ScTi2Ir9 (P4/mmm)

The starting structure is a guess, made by putting other elements into another crystal's structure, and relaxing or resizing it with learned potentials.

How was it computed?
Our DFT code relaxed the cell in r2SCAN, with our DFT code's soft PAW datasets, plane waves to 500 eV, Gaussian smearing of 0.1 eV. A copy was also relaxed with PBEsol (our DFT code), the machine-learned potential PET-MAD-S 1.6 and the hybrid HSE06 (our DFT code).

Computing times, on virtual CPUs of a shared AMD EPYC server
Method | k-points | One run
r2SCAN (our DFT code) | 8×8×3 | 45 s on 1 CPU
r2SCAN (VASP) | 8×8×3 | not given
PBEsol (our DFT code) | 8×8×3 | 36 s on 1 CPU
TM (VASP) | 8×8×3 | not given
rSCAN (Quantum ESPRESSO) | 8×8×3 | not given
HSE06 (our DFT code) | 8×8×3 | 40 s on 8 CPUs
PET-MAD-S 1.6 | n/a | under 1 s on 1 CPU
One run is the wall time to compute the 12-atom cell from scratch, at fixed geometry with those k-points, plus any analysis of its bands, orbitals and charges, which differs between methods.

HSE06 tends to make a metal's bands too wide and its moments too large, so a GGA is often nearer to measurement. The density of states is a broadened average over interpolated bands, and can be 20% or more from the value at the Fermi level itself.

Where are the atoms?
{"space_group": "P4/mmm (No. 123)", "abc_angstrom": [3.873, 3.873, 11.623], "angles": [90, 90, 90], "sites": [["Sc", "1a", 0, 0, 0], ["Ti", "2g", 0, 0, 0.3337], ["Ir", "1c", 0.5, 0.5, 0], ["Ir", "2e", 0, 0.5, 0.5], ["Ir", "2h", 0.5, 0.5, 0.3355], ["Ir", "4i", 0, 0.5, 0.173]]}

What does the calculation predict?
Property | r2SCAN | PBEsol | PET-MAD-S 1.6 | HSE06
Formation energy (eV/atom) | −0.739 | −0.679 | −0.753 | −0.803
Bulk modulus (GPa) | n/a | 306 | 249 | 310
Density of states within 0.4 eV of E_F (states/eV per atom) | 0.81 | 0.83 | n/a | 0.66
Shear modulus (GPa) | n/a | 164 | 155 | 185

What is known of its stability?
At 0 K, PBEsol finds no imaginary vibration at the zone centre.